Relaxed structures: P63/mmc Nb4AlC3(0001) on Pcca BiGaO3(001)

10 cells of Nb4AlC3(0001) on 3 of BiGaO3(001), with [1-100] along [100]; the film is strained by −0.3% and −1.6% in the plane and +0.9% along its normal. The learned potential PET-MAD placed the film on the substrate, for up to three pairs of terminations. DFT then relaxed up to 6 Å on each side of the interface, with the rest of the substrate held and the rest of the film rigid, and the same atoms of each slab alone.

The interface (10 Al, 24 Bi, 30 C, 24 Ga, 40 Nb and 72 O atoms), relaxed in r2SCAN+rVV10:
200
Lattice="0 5.4134 0 -15.4294 0 0 0 0 44.8" pbc="T T F"
O -12.032 3.028 6.935
O -6.889 3.028 6.935
O -1.746 3.028 6.935
Bi -10.56 4.145 7.946
Bi -5.417 4.145 7.946
Bi -0.274 4.145 7.946
Ga -12.72 2.04 8.277
Ga -7.577 2.04 8.277
Ga -2.434 2.04 8.277
O -14.514 2.176 8.593
O -9.371 2.176 8.593
O -4.228 2.176 8.593
O -11.798 0.543 8.865
O -6.655 0.543 8.865
O -1.512 0.543 8.865
O -11.81 3.261 9.561
O -6.667 3.261 9.561
O -1.524 3.261 9.561
O -14.548 4.848 10.056
O -9.405 4.848 10.056
O -4.262 4.848 10.056
Bi -10.368 1.34 10.364
Bi -5.225 1.34 10.364
Bi -0.081 1.34 10.364
Ga -12.977 4.161 10.706
Ga -7.834 4.161 10.706
Ga -2.691 4.161 10.706
O -13.55 2.678 11.72
O -8.406 2.678 11.72
O -3.263 2.678 11.72
O -12.117 5.403 11.779
O -6.973 5.403 11.779
O -1.83 5.403 11.779
Ga -12.858 1.353 12.832
Ga -7.715 1.353 12.832
Ga -2.572 1.353 12.832
Bi -10.286 4.06 13.097
Bi -5.143 4.06 13.097
Bi 0 4.06 13.097
O -14.242 0.512 13.719
O -9.099 0.512 13.719
O -3.956 0.512 13.719
O -11.473 2.194 13.719
O -6.33 2.194 13.719
O -1.187 2.194 13.719
O -14.242 3.219 14.726
O -9.099 3.219 14.726
O -3.956 3.219 14.726
O -11.473 4.901 14.726
O -6.33 4.901 14.726
O -1.187 4.901 14.726
Bi -10.286 1.353 15.348
Bi -5.143 1.353 15.348
Bi 0 1.353 15.348
Ga -12.858 4.06 15.613
Ga -7.715 4.06 15.613
Ga -2.572 4.06 15.613
O -13.576 0 16.692
O -8.432 0 16.692
O -3.289 0 16.692
O -12.14 2.707 16.692
O -6.997 2.707 16.692
O -1.854 2.707 16.692
Ga -12.858 1.353 17.771
Ga -7.715 1.353 17.771
Ga -2.572 1.353 17.771
Bi -10.286 4.06 18.036
Bi -5.143 4.06 18.036
Bi 0 4.06 18.036
O -11.473 0.512 18.658
O -6.33 0.512 18.658
O -1.187 0.512 18.658
O -14.242 2.194 18.658
O -9.099 2.194 18.658
O -3.956 2.194 18.658
O -11.473 3.219 19.665
O -6.33 3.219 19.665
O -1.187 3.219 19.665
O -14.242 4.901 19.665
O -9.099 4.901 19.665
O -3.956 4.901 19.665
Bi -10.286 1.353 20.286
Bi -5.143 1.353 20.286
Bi 0 1.353 20.286
Ga -12.858 4.06 20.552
Ga -7.715 4.06 20.552
Ga -2.572 4.06 20.552
O -12.143 0.028 21.613
O -6.915 0.014 21.575
O -1.819 0.041 21.582
O -13.48 2.749 21.729
O -8.353 2.732 21.682
O -3.213 2.722 21.685
Ga -7.844 1.207 22.66
Ga -2.663 1.24 22.725
Ga -12.952 1.251 22.733
Bi -10.414 3.894 22.939
Bi -5.307 3.868 22.916
O -9.475 0.425 22.981
Bi -0.111 3.992 22.98
O -4.283 0.442 23.217
O -14.597 0.54 23.26
O -6.772 2.084 23.938
O -1.683 2.264 23.973
O -11.927 2.036 24.09
O -1.571 4.929 24.319
O -6.649 4.756 24.377
O -11.762 4.748 24.483
O -9.306 3.152 24.603
O -14.444 3.193 24.732
O -4.231 3.151 24.656
Bi -5.289 1.023 25.12
Bi -0.196 1.221 25.192
Bi -10.35 0.989 25.279
Ga -7.597 3.396 25.34
Ga -2.507 3.59 25.313
Ga -12.633 3.342 25.393
O -3.152 1.346 26.711
O -13.899 0.464 26.783
O -7.784 0.458 26.793
Nb -1.673 2.324 27.937
Nb -13.946 2.252 28.016
Nb -7.711 2.275 27.957
Nb -4.589 2.323 28.005
Nb -10.892 2.373 28.018
Nb -15.416 4.989 28.039
Nb -12.409 5.031 27.983
Nb -9.265 5.042 28.006
Nb -6.277 5.015 28.002
Nb -3.132 5.074 27.97
C -9.319 1.417 29.137
C -6.183 1.404 29.149
C -12.372 1.414 29.167
C -0.072 1.392 29.162
C -13.92 4.116 29.191
C -10.848 4.122 29.217
C -7.764 4.113 29.177
C -4.643 4.114 29.165
C -1.615 4.098 29.151
C -3.133 1.411 29.277
Nb -13.913 0.506 30.485
Nb -10.849 0.491 30.467
Nb -7.766 0.505 30.492
Nb -4.691 0.487 30.477
Nb -1.574 0.486 30.472
Nb -12.396 3.223 30.476
Nb -9.296 3.205 30.457
Nb -6.221 3.209 30.466
Nb -3.123 3.226 30.5
Nb -0.051 3.195 30.471
C -13.935 2.297 31.836
C -10.844 2.302 31.83
C -7.753 2.299 31.831
C -4.674 2.3 31.828
C -1.584 2.301 31.829
C -12.387 5.01 31.834
C -9.297 5.012 31.825
C -6.219 5.005 31.827
C -3.129 5.012 31.837
C -0.042 5.001 31.823
Nb -12.386 1.394 33.161
Nb -9.3 1.394 33.161
Nb -6.214 1.394 33.161
Nb -3.128 1.394 33.161
Nb -0.042 1.394 33.161
Nb -13.928 4.101 33.161
Nb -10.843 4.101 33.161
Nb -7.757 4.101 33.161
Nb -4.671 4.101 33.161
Nb -1.585 4.101 33.161
C -13.928 0.489 34.467
C -10.842 0.489 34.467
C -7.756 0.489 34.467
C -4.671 0.489 34.467
C -1.585 0.489 34.467
C -12.385 3.196 34.467
C -9.299 3.196 34.467
C -6.213 3.196 34.467
C -3.128 3.196 34.467
C -0.042 3.196 34.467
Nb -13.928 2.288 35.655
Nb -10.842 2.288 35.655
Nb -7.757 2.288 35.655
Nb -4.671 2.288 35.655
Nb -1.585 2.288 35.655
Nb -12.386 4.995 35.655
Nb -9.3 4.995 35.655
Nb -6.214 4.995 35.655
Nb -3.128 4.995 35.655
Nb -0.042 4.995 35.655
Al -12.38 1.385 37.877
Al -9.294 1.385 37.877
Al -6.208 1.385 37.877
Al -3.122 1.385 37.877
Al -0.036 1.385 37.877
Al -13.922 4.091 37.877
Al -10.837 4.091 37.877
Al -7.751 4.091 37.877
Al -4.665 4.091 37.877
Al -1.579 4.091 37.877

The strained slab of P63/mmc Nb4AlC3(0001) alone (10 Al, 30 C and 40 Nb atoms), relaxed in r2SCAN+rVV10:
80
Lattice="0 5.4134 0 -15.4294 0 0 0 0 23.04" pbc="T T F"
Nb -13.672 2.048 6.604
Nb -10.586 2.048 6.604
Nb -7.5 2.048 6.604
Nb -4.414 2.048 6.604
Nb -1.329 2.048 6.604
Nb -15.215 4.755 6.604
Nb -12.129 4.755 6.604
Nb -9.043 4.755 6.604
Nb -5.957 4.755 6.604
Nb -2.871 4.755 6.604
C -15.215 1.143 7.741
C -12.129 1.143 7.741
C -9.043 1.143 7.741
C -5.957 1.143 7.741
C -2.872 1.143 7.741
C -13.672 3.85 7.741
C -10.586 3.85 7.741
C -7.5 3.85 7.741
C -4.414 3.85 7.741
C -1.329 3.85 7.741
Nb -13.672 0.241 9.067
Nb -10.586 0.241 9.067
Nb -7.5 0.241 9.067
Nb -4.414 0.241 9.067
Nb -1.328 0.241 9.067
Nb -15.215 2.947 9.067
Nb -12.129 2.947 9.067
Nb -9.043 2.947 9.067
Nb -5.957 2.947 9.067
Nb -2.871 2.947 9.067
C -13.672 2.037 10.418
C -10.586 2.037 10.418
C -7.5 2.037 10.418
C -4.414 2.037 10.418
C -1.329 2.037 10.418
C -15.215 4.744 10.418
C -12.129 4.744 10.418
C -9.043 4.744 10.418
C -5.957 4.744 10.418
C -2.871 4.744 10.418
Nb -15.215 1.13 11.747
Nb -12.129 1.13 11.747
Nb -9.043 1.13 11.747
Nb -5.957 1.13 11.747
Nb -2.872 1.13 11.747
Nb -13.672 3.837 11.747
Nb -10.586 3.837 11.747
Nb -7.5 3.837 11.747
Nb -4.414 3.837 11.747
Nb -1.329 3.837 11.747
C -13.672 0.225 13.053
C -10.586 0.225 13.053
C -7.5 0.225 13.053
C -4.414 0.225 13.053
C -1.328 0.225 13.053
C -15.215 2.932 13.053
C -12.129 2.932 13.053
C -9.043 2.932 13.053
C -5.957 2.932 13.053
C -2.871 2.932 13.053
Nb -13.672 2.024 14.241
Nb -10.586 2.024 14.241
Nb -7.5 2.024 14.241
Nb -4.414 2.024 14.241
Nb -1.329 2.024 14.241
Nb -15.215 4.731 14.241
Nb -12.129 4.731 14.241
Nb -9.043 4.731 14.241
Nb -5.957 4.731 14.241
Nb -2.871 4.731 14.241
Al -15.209 1.121 16.463
Al -12.123 1.121 16.463
Al -9.037 1.121 16.463
Al -5.951 1.121 16.463
Al -2.866 1.121 16.463
Al -13.666 3.828 16.463
Al -10.58 3.828 16.463
Al -7.494 3.828 16.463
Al -4.408 3.828 16.463
Al -1.323 3.828 16.463

The interface (10 Al, 24 Bi, 30 C, 24 Ga, 40 Nb and 72 O atoms), relaxed in r2SCAN+rVV10:
200
Lattice="0 5.4134 0 -15.4294 0 0 0 0 44.8" pbc="T T F"
O -12.032 3.028 6.951
O -6.889 3.028 6.951
O -1.746 3.028 6.951
Bi -10.56 4.145 7.961
Bi -5.417 4.145 7.961
Bi -0.274 4.145 7.961
Ga -12.72 2.04 8.292
Ga -7.577 2.04 8.292
Ga -2.434 2.04 8.292
O -14.514 2.176 8.608
O -9.371 2.176 8.608
O -4.228 2.176 8.608
O -11.798 0.543 8.88
O -6.655 0.543 8.88
O -1.512 0.543 8.88
O -11.81 3.261 9.576
O -6.667 3.261 9.576
O -1.524 3.261 9.576
O -14.548 4.848 10.072
O -9.405 4.848 10.072
O -4.262 4.848 10.072
Bi -10.368 1.34 10.379
Bi -5.225 1.34 10.379
Bi -0.081 1.34 10.379
Ga -12.977 4.161 10.721
Ga -7.834 4.161 10.721
Ga -2.691 4.161 10.721
O -13.55 2.678 11.735
O -8.406 2.678 11.735
O -3.263 2.678 11.735
O -12.117 5.403 11.794
O -6.973 5.403 11.794
O -1.83 5.403 11.794
Ga -12.858 1.353 12.847
Ga -7.715 1.353 12.847
Ga -2.572 1.353 12.847
Bi -10.286 4.06 13.113
Bi -5.143 4.06 13.113
Bi 0 4.06 13.113
O -14.242 0.512 13.734
O -9.099 0.512 13.734
O -3.956 0.512 13.734
O -11.473 2.194 13.734
O -6.33 2.194 13.734
O -1.187 2.194 13.734
O -14.242 3.219 14.741
O -9.099 3.219 14.741
O -3.956 3.219 14.741
O -11.473 4.901 14.741
O -6.33 4.901 14.741
O -1.187 4.901 14.741
Bi -10.286 1.353 15.363
Bi -5.143 1.353 15.363
Bi 0 1.353 15.363
Ga -12.858 4.06 15.628
Ga -7.715 4.06 15.628
Ga -2.572 4.06 15.628
O -13.576 0 16.707
O -8.432 0 16.707
O -3.289 0 16.707
O -12.14 2.707 16.707
O -6.997 2.707 16.707
O -1.854 2.707 16.707
Ga -12.858 1.353 17.786
Ga -7.715 1.353 17.786
Ga -2.572 1.353 17.786
Bi -10.286 4.06 18.052
Bi -5.143 4.06 18.052
Bi 0 4.06 18.052
O -11.473 0.512 18.673
O -6.33 0.512 18.673
O -1.187 0.512 18.673
O -14.242 2.194 18.673
O -9.099 2.194 18.673
O -3.956 2.194 18.673
O -11.473 3.219 19.68
O -6.33 3.219 19.68
O -1.187 3.219 19.68
O -14.242 4.901 19.68
O -9.099 4.901 19.68
O -3.956 4.901 19.68
Bi -10.286 1.353 20.302
Bi -5.143 1.353 20.302
Bi 0 1.353 20.302
Ga -12.858 4.06 20.567
Ga -7.715 4.06 20.567
Ga -2.572 4.06 20.567
O -1.878 0.025 21.638
O -13.551 2.711 21.637
O -6.921 5.395 21.613
O -8.38 2.707 21.651
O -3.195 2.715 21.722
O -12.116 5.406 21.664
Ga -7.794 1.247 22.658
Ga -12.99 1.268 22.686
Ga -2.668 1.255 22.785
Bi -0.202 3.951 22.91
Bi -5.245 3.856 23.046
Bi -10.431 3.966 23.049
O -14.609 0.483 23.158
O -9.383 0.458 23.186
O -4.187 0.418 23.461
O -6.595 2.077 23.811
O -12.036 2.142 24.013
O -1.55 2.154 23.986
O -1.465 4.88 24.445
O -6.519 4.781 24.529
O -14.564 3.229 24.62
O -11.737 4.762 24.62
O -4.058 3.032 24.704
O -9.216 3.195 24.682
Bi -0.067 1.14 25.145
Bi -5.295 1.122 25.179
Bi -10.299 1.175 25.259
Ga -12.822 3.371 25.324
Ga -2.365 3.563 25.467
Ga -7.78 3.919 25.657
O -8.533 0.17 26.361
O -3.443 4.721 26.774
Al -1.251 2.877 27.842
O -13.601 5.11 27.84
Al -13.39 3.203 27.903
Al -2.683 0.412 28.008
Al -7.257 3.16 28.015
Al -4.157 3.539 28.034
Al -8.874 0.393 28.063
Al -15.297 0.463 28.126
Al -11.939 0.555 28.09
Al -10.529 2.908 28.072
Al -5.884 0.396 28.257
Nb -15.121 2.254 30.245
Nb -2.777 2.254 30.237
Nb -10.512 4.926 30.244
Nb -12.054 2.249 30.306
Nb -8.944 2.228 30.26
Nb -5.862 2.255 30.282
Nb -7.425 4.927 30.316
Nb -1.235 4.917 30.277
Nb -13.597 4.966 30.275
Nb -4.321 4.966 30.339
C -13.602 1.327 31.484
C -10.495 1.324 31.477
C -7.399 1.337 31.488
C -1.238 1.329 31.464
C -4.318 1.359 31.49
C -15.111 4.049 31.482
C -8.972 4.027 31.483
C -5.872 4.043 31.505
C -2.781 4.03 31.493
C -12.054 4.054 31.491
Nb -15.131 0.434 32.783
Nb -12.042 0.426 32.788
Nb -8.959 0.433 32.782
Nb -5.871 0.43 32.798
Nb -2.78 0.439 32.79
Nb -13.594 3.14 32.781
Nb -10.499 3.137 32.783
Nb -7.412 3.131 32.791
Nb -4.325 3.134 32.791
Nb -1.242 3.136 32.774
C -15.129 2.229 34.13
C -12.043 2.229 34.13
C -8.957 2.229 34.13
C -5.871 2.229 34.13
C -2.785 2.229 34.13
C -13.586 4.936 34.13
C -10.5 4.936 34.13
C -7.414 4.936 34.13
C -4.328 4.936 34.13
C -1.242 4.936 34.13
Nb -13.585 1.324 35.437
Nb -10.499 1.324 35.437
Nb -7.413 1.324 35.437
Nb -4.327 1.324 35.437
Nb -1.242 1.324 35.437
Nb -15.128 4.03 35.437
Nb -12.042 4.03 35.437
Nb -8.956 4.03 35.437
Nb -5.87 4.03 35.437
Nb -2.784 4.03 35.437
C -15.129 0.417 36.823
C -12.043 0.417 36.823
C -8.957 0.417 36.823
C -5.871 0.417 36.823
C -2.785 0.417 36.823
C -13.586 3.124 36.823
C -10.5 3.124 36.823
C -7.414 3.124 36.823
C -4.328 3.124 36.823
C -1.243 3.124 36.823
Nb -15.128 2.218 37.94
Nb -12.042 2.218 37.94
Nb -8.956 2.218 37.94
Nb -5.87 2.218 37.94
Nb -2.784 2.218 37.94
Nb -13.585 4.925 37.94
Nb -10.499 4.925 37.94
Nb -7.413 4.925 37.94
Nb -4.327 4.925 37.94
Nb -1.242 4.925 37.94

The strained slab of P63/mmc Nb4AlC3(0001) alone (10 Al, 30 C and 40 Nb atoms), relaxed in r2SCAN+rVV10:
80
Lattice="0 5.4134 0 -15.4294 0 0 0 0 23.04" pbc="T T F"
Al -14.84 0.558 6.552
Al -11.755 0.557 6.552
Al -8.669 0.561 6.552
Al -5.582 0.558 6.552
Al -2.496 0.558 6.552
Al -13.297 3.268 6.553
Al -10.211 3.265 6.552
Al -7.126 3.265 6.552
Al -4.04 3.267 6.552
Al -0.954 3.266 6.552
Nb -14.841 2.357 8.802
Nb -11.755 2.357 8.801
Nb -8.669 2.357 8.802
Nb -5.583 2.357 8.802
Nb -2.497 2.357 8.802
Nb -13.298 5.064 8.803
Nb -10.212 5.064 8.802
Nb -7.126 5.063 8.802
Nb -4.04 5.063 8.802
Nb -0.954 5.063 8.802
C -13.298 1.451 10.011
C -10.212 1.45 10.011
C -7.126 1.45 10.01
C -4.04 1.45 10.01
C -0.954 1.45 10.01
C -14.841 4.157 10.011
C -11.755 4.157 10.011
C -8.669 4.157 10.011
C -5.583 4.157 10.011
C -2.497 4.157 10.011
Nb -14.841 0.543 11.312
Nb -11.755 0.543 11.312
Nb -8.669 0.543 11.312
Nb -5.583 0.543 11.312
Nb -2.497 0.543 11.312
Nb -13.298 3.249 11.312
Nb -10.212 3.249 11.312
Nb -7.126 3.249 11.312
Nb -4.04 3.248 11.312
Nb -0.954 3.249 11.312
C -14.841 2.343 12.654
C -11.755 2.343 12.654
C -8.669 2.343 12.654
C -5.583 2.343 12.654
C -2.497 2.343 12.654
C -13.298 5.05 12.654
C -10.212 5.05 12.654
C -7.126 5.05 12.654
C -4.04 5.05 12.654
C -0.954 5.05 12.654
Nb -13.297 1.438 13.961
Nb -10.211 1.438 13.961
Nb -7.125 1.438 13.961
Nb -4.04 1.438 13.961
Nb -0.954 1.438 13.961
Nb -14.84 4.145 13.961
Nb -11.754 4.145 13.961
Nb -8.668 4.145 13.961
Nb -5.582 4.145 13.961
Nb -2.497 4.145 13.961
C -14.841 0.532 15.347
C -11.755 0.532 15.347
C -8.669 0.532 15.347
C -5.583 0.532 15.347
C -2.498 0.532 15.347
C -13.298 3.238 15.347
C -10.212 3.238 15.347
C -7.126 3.238 15.347
C -4.04 3.238 15.347
C -0.955 3.238 15.347
Nb -14.84 2.332 16.464
Nb -11.754 2.332 16.464
Nb -8.668 2.332 16.464
Nb -5.582 2.332 16.464
Nb -2.497 2.332 16.464
Nb -13.297 5.039 16.464
Nb -10.211 5.039 16.464
Nb -7.125 5.039 16.464
Nb -4.04 5.039 16.464
Nb -0.954 5.039 16.464
